Relaxed crystal structures

Dy2Pd3Ga5 (Ibam), relaxed in r2SCAN:
{"group": "Ibam", "cell": {"a": 10.108, "b": 12.693, "c": 5.647}, "sites": [["Dy", "8j", 0.2741, 0.3598, 0], ["Pd", "8j", 0.0945, 0.1451, 0], ["Pd", "4b", 0.5, 0, 0.25], ["Ga", "4a", 0, 0, 0.25], ["Ga", "8g", 0, 0.2922, 0.25], ["Ga", "8j", 0.3307, 0.0971, 0]]}

DyPtGa (Pnma), relaxed in r2SCAN:
{"group": "Pnma", "cell": {"a": 6.884, "b": 4.421, "c": 7.605}, "sites": [["Dy", "4c", 0.0151, 0.25, 0.6992], ["Pt", "4c", 0.2772, 0.25, 0.4026], ["Ga", "4c", 0.1728, 0.25, 0.0754]]}

Dy3Pt4Ga4 (Immm), relaxed in r2SCAN:
{"group": "Immm", "cell": {"a": 13.955, "b": 7.231, "c": 4.059}, "sites": [["Dy", "2d", 0.5, 0, 0.5], ["Dy", "4e", 0.129, 0, 0], ["Pt", "8n", 0.3311, 0.1983, 0], ["Ga", "4f", 0.2202, 0.5, 0], ["Ga", "4h", 0, 0.1794, 0.5]]}

Dy2Pt4Ga3 (Cmce), relaxed in r2SCAN:
{"group": "Cmce", "cell": {"a": 5.557, "b": 15.213, "c": 7.544}, "sites": [["Dy", "8f", 0, 0.1062, 0.5921], ["Pt", "8e", 0.25, 0.0604, 0.25], ["Pt", "8f", 0, 0.1808, 0.9758], ["Ga", "4a", 0, 0, 0], ["Ga", "8e", 0.25, 0.2314, 0.25]]}

DyPt3Ga2 (P63/mmc), relaxed in r2SCAN:
{"group": "P6_3/mmc", "cell": {"a": 4.366, "c": 12.404}, "sites": [["Dy", "2b", 0, 0, 0.25], ["Pt", "2a", 0, 0, 0], ["Pt", "4f", "1/3", "2/3", 0.1241], ["Ga", "4f", "1/3", "2/3", 0.9151]]}

DyPt2Ga2 (P4/nmm), relaxed in r2SCAN:
{"group": "P4/nmm", "origin": 2, "cell": {"a": 4.113, "c": 10.755}, "sites": [["Dy", "2c", 0.25, 0.25, 0.256], ["Pt", "2a", 0.75, 0.25, 0], ["Pt", "2c", 0.25, 0.25, 0.6394], ["Ga", "2b", 0.75, 0.25, 0.5], ["Ga", "2c", 0.25, 0.25, 0.8654]]}

Dy2Pt4Ga3 (R-3m), relaxed in r2SCAN:
{"group": "R-3m", "cell": {"a": 4.33, "c": 32.182}, "sites": [["Dy", "6c", 0, 0, 0.4045], ["Pt", "6c", 0, 0, 0.3106], ["Pt", "6c", 0, 0, 0.2159], ["Ga", "3a", 0, 0, 0], ["Ga", "6c", 0, 0, 0.1385]]}

Dy2Pt4Ga3 (R-3m), relaxed in r2SCAN:
{"group": "R-3m", "cell": {"a": 5.469, "c": 37.642}, "sites": [["Dy", "6c", 0, 0, 0.0552], ["Dy", "6c", 0, 0, 0.1486], ["Ga", "3b", 0, 0, 0.5], ["Ga", "6c", 0, 0, 0.2732], ["Pt", "6c", 0, 0, 0.3845], ["Ga", "9e", 0.5, 0, 0], ["Pt", "18h", 0.4997, 0.5003, 0.1132]]}
